Relaxed crystal structures

Lu5Ir2 (C2/c), relaxed in r2SCAN+rVV10:
{"group": "C2/c", "cell": {"a": 15.037, "b": 6.337, "c": 7.037, "beta": 96.98}, "sites": [["Lu", "4e", 0, 0.0717, 0.25], ["Lu", "8f", 0.0907, 0.3754, 0.9209], ["Lu", "8f", 0.2217, 0.0641, 0.3179], ["Ir", "8f", 0.1086, 0.2192, 0.571]]}

Lu3Ir2Si3 (Cmcm), relaxed in r2SCAN+rVV10:
{"group": "Cmcm", "cell": {"a": 4.119, "b": 10.391, "c": 13.259}, "sites": [["Lu", "8f", 0, 0.4238, 0.116], ["Lu", "4c", 0, 0.1458, 0.25], ["Ir", "8f", 0, 0.7119, 0.0834], ["Si", "8f", 0, 0.1084, 0.0385], ["Si", "4c", 0, 0.8382, 0.25]]}

Lu2IrAu (P4/mmm), relaxed in r2SCAN+rVV10:
{"group": "P4/mmm", "cell": {"a": 3.357, "c": 7.011}, "sites": [["Ir", "1a", 0, 0, 0], ["Au", "1b", 0, 0, 0.5], ["Lu", "2h", 0.5, 0.5, 0.236]]}

Lu2Mg2Ir (I4/mmm), relaxed in r2SCAN+rVV10:
{"group": "I4/mmm", "cell": {"a": 3.332, "c": 20.017}, "sites": [["Ir", "2a", 0, 0, 0], ["Lu", "4e", 0, 0, 0.4179], ["Mg", "4e", 0, 0, 0.2014]]}

Lu2IrSi3 (P6/mmm), relaxed in r2SCAN+rVV10:
{"group": "P6/mmm", "cell": {"a": 8.052, "c": 3.85}, "sites": [["Lu", "1a", 0, 0, 0], ["Lu", "3f", 0.5, 0, 0], ["Ir", "2d", "1/3", "2/3", 0.5], ["Si", "6m", 0.1659, 0.3318, 0.5]]}

LuIrIn (P-62m), relaxed in r2SCAN+rVV10:
{"group": "P-62m", "cell": {"a": 7.399, "c": 3.816}, "sites": [["Lu", "3g", 0.5965, 0, 0.5], ["In", "3f", 0.2609, 0, 0], ["Ir", "2c", "1/3", "2/3", 0], ["Ir", "1b", 0, 0, 0.5]]}

Lu2Ir2Al (Immm), relaxed in r2SCAN+rVV10:
{"group": "Immm", "cell": {"a": 4.034, "b": 5.728, "c": 8.198}, "sites": [["Al", "2a", 0, 0, 0], ["Ir", "4h", 0, 0.2393, 0.5], ["Lu", "4j", 0.5, 0, 0.3013]]}

Lu2Ir2Si (Immm), relaxed in r2SCAN+rVV10:
{"group": "Immm", "cell": {"a": 3.913, "b": 5.615, "c": 8.427}, "sites": [["Si", "2a", 0, 0, 0], ["Ir", "4h", 0, 0.2463, 0.5], ["Lu", "4j", 0.5, 0, 0.302]]}

Lu2Ir2Be (Immm), relaxed in PBEsol:
{"group": "Immm", "cell": {"a": 3.684, "b": 5.687, "c": 8.298}, "sites": [["Be", "2a", 0, 0, 0], ["Ir", "4h", 0, 0.25, 0.5], ["Lu", "4j", 0.5, 0, 0.3005]]}

Lu2Ir2B (Immm), relaxed in PBEsol:
{"group": "Immm", "cell": {"a": 3.385, "b": 5.679, "c": 8.786}, "sites": [["B", "2a", 0, 0, 0], ["Ir", "4h", 0, 0.2634, 0.5], ["Lu", "4j", 0.5, 0, 0.3015]]}

Lu2Ir2Ga (Immm), relaxed in r2SCAN+rVV10:
{"group": "Immm", "cell": {"a": 4.071, "b": 5.72, "c": 8.124}, "sites": [["Ga", "2a", 0, 0, 0], ["Ir", "4h", 0, 0.2369, 0.5], ["Lu", "4j", 0.5, 0, 0.3009]]}

Lu2Ir2Ge (Immm), relaxed in r2SCAN+rVV10:
{"group": "Immm", "cell": {"a": 4.066, "b": 5.635, "c": 8.25}, "sites": [["Ge", "2a", 0, 0, 0], ["Ir", "4h", 0, 0.237, 0.5], ["Lu", "4j", 0.5, 0, 0.3003]]}

Lu2Ir2Al (Immm), relaxed in PBEsol:
{"group": "Immm", "cell": {"a": 4.041, "b": 5.696, "c": 8.176}, "sites": [["Al", "2a", 0, 0, 0], ["Ir", "4h", 0, 0.2382, 0.5], ["Lu", "4j", 0.5, 0, 0.3007]]}
